Relaxed structures: W(110) on LiCl(001) (rock salt structure)

The metal film is strained to fit the substrate, and the learned potential PET-MAD placed it. DFT then relaxed the substrate's upper half and the film's two nearest planes, with the rest of the film rigid.

The substrate's slab alone (28 Cl and 28 Li atoms), relaxed in r2SCAN+rVV10:
56
Lattice="3.592 7.184 0 -10.776 3.592 0 0 0 28.41" pbc="T T F"
Cl -1.797 1.793 5.5
Cl -8.981 5.385 5.5
Cl -5.389 5.385 5.5
Cl -1.797 5.385 5.5
Cl 1.795 5.385 5.5
Cl -5.389 8.977 5.5
Cl -1.797 8.977 5.5
Li -7.186 3.589 5.667
Li -3.594 3.589 5.667
Li -0.002 3.589 5.667
Li -7.186 7.181 5.667
Li -3.594 7.181 5.667
Li -0.002 7.181 5.667
Li 3.59 7.181 5.667
Cl 0 0 8.105
Li -5.388 1.796 8.105
Li -1.796 1.796 8.105
Cl -7.184 3.592 8.105
Cl -3.592 3.592 8.105
Cl 0 3.592 8.105
Li -8.98 5.388 8.105
Li -5.388 5.388 8.105
Li -1.796 5.388 8.105
Li 1.796 5.388 8.105
Cl -7.184 7.184 8.105
Cl -3.592 7.184 8.105
Cl 0 7.184 8.105
Li -5.388 8.98 8.105
Cl -1.801 1.793 10.638
Cl -8.985 5.385 10.638
Cl -5.393 5.385 10.638
Cl -1.801 5.385 10.638
Cl 1.791 5.385 10.638
Cl -5.393 8.976 10.638
Cl -1.802 8.976 10.638
Li -7.19 3.588 10.696
Li -3.598 3.588 10.696
Li -0.006 3.588 10.696
Li -7.19 7.18 10.696
Li -3.598 7.18 10.696
Li -0.006 7.18 10.696
Li 3.586 7.18 10.696
Li -1.8 1.793 13.073
Li -8.983 5.385 13.073
Li -5.391 5.385 13.073
Li -1.799 5.385 13.073
Li 1.793 5.385 13.073
Li -5.391 8.977 13.073
Li -1.799 8.977 13.073
Cl -7.191 3.588 13.239
Cl -3.599 3.588 13.239
Cl -0.007 3.588 13.239
Cl -7.191 7.18 13.239
Cl -3.599 7.18 13.239
Cl -0.007 7.18 13.239
Cl 3.585 7.18 13.239

The strained film alone (52 W atoms), relaxed in r2SCAN+rVV10:
52
Lattice="3.592 7.184 0 -10.776 3.592 0 0 0 28.41" pbc="T T F"
W -1.628 1.654 15.583
W -6.049 2.483 15.583
W 0.859 2.759 15.583
W -3.562 3.588 15.583
W -7.983 4.417 15.583
W -1.076 4.693 15.583
W -5.496 5.522 15.583
W 1.411 5.799 15.583
W -3.01 6.627 15.583
W -7.431 7.456 15.583
W -0.523 7.733 15.583
W -4.944 8.562 15.583
W -6.878 10.496 15.583
W 0.581 1.238 17.758
W -3.839 2.067 17.758
W -8.26 2.896 17.758
W -1.353 3.173 17.758
W -5.774 4.001 17.758
W 1.134 4.278 17.758
W -3.287 5.107 17.758
W -7.708 5.936 17.758
W -0.8 6.212 17.758
W -5.221 7.041 17.758
W 1.687 7.317 17.758
W -2.734 8.146 17.758
W -7.155 8.975 17.758
W -1.629 1.653 20.017
W -6.05 2.482 20.017
W 0.858 2.758 20.017
W -3.563 3.587 20.017
W -7.984 4.416 20.017
W -1.076 4.692 20.017
W -5.497 5.521 20.017
W 1.41 5.797 20.017
W -3.011 6.626 20.017
W -7.431 7.455 20.017
W -0.524 7.732 20.017
W -4.945 8.561 20.017
W -6.879 10.495 20.017
W 0.581 1.238 22.253
W -3.839 2.067 22.253
W -8.26 2.896 22.253
W -1.353 3.172 22.253
W -5.774 4.001 22.253
W 1.134 4.278 22.253
W -3.287 5.107 22.253
W -7.708 5.936 22.253
W -0.8 6.212 22.253
W -5.221 7.041 22.253
W 1.687 7.317 22.253
W -2.734 8.146 22.253
W -7.155 8.975 22.253
